Relaxed crystal structures

TiV(PO4)2 (C2/m), relaxed in r2SCAN+U:
{"group": "C2/m", "cell": {"a": 7.87, "b": 5.276, "c": 6.367, "beta": 90.22}, "sites": [["Ti", "2a", 0, 0, 0], ["V", "2c", 0, 0, 0.5], ["P", "4i", 0.3501, 0, 0.2545], ["O", "4i", 0.2442, 0, 0.0543], ["O", "4i", 0.2421, 0, 0.4517], ["O", "8j", 0.4638, 0.2422, 0.2549]]}

Ca2MnTiO6 (P21/c), relaxed in r2SCAN+U:
{"group": "P2_1/c", "cell": {"a": 5.31, "b": 5.363, "c": 9.209, "beta": 125.12}, "sites": [["Ca", "4e", 0.2421, 0.0378, 0.7495], ["Mn", "2a", 0, 0, 0], ["Ti", "2d", 0.5, 0, 0.5], ["O", "4e", 0.1715, 0.2159, 0.4635], ["O", "4e", 0.2472, 0.7094, 0.4631], ["O", "4e", 0.3167, 0.0146, 0.2464]]}

Cr4Ti2O9 (Cc), relaxed in r2SCAN+U:
{"group": "Cc", "cell": {"a": 8.703, "b": 5.037, "c": 13.815, "beta": 90.3}, "sites": [["Cr", "4a", 0, 0.0007, 0], ["Cr", "4a", 0.0025, 0.008, 0.8055], ["Cr", "4a", 0.1695, 0.495, 0.638], ["Cr", "4a", 0.1697, 0.4928, 0.3325], ["Ti", "4a", 0.3311, 0.0034, 0.6702], ["Ti", "4a", 0.3348, 0.012, 0.9677], ["O", "4a", 0.0077, 0.2945, 0.4003], ["O", "4a", 0.0203, 0.3518, 0.7375], ["O", "4a", 0.1547, 0.1601, 0.902], ["O", "4a", 0.1685, 0.1928, 0.236], ["O", "4a", 0.1772, 0.1548, 0.5687], ["O", "4a", 0.3224, 0.3603, 0.7376], ["O", "4a", 0.3347, 0.3174, 0.0692], ["O", "4a", 0.3526, 0.3462, 0.4007], ["O", "4a", 0.486, 0.1484, 0.5689]]}
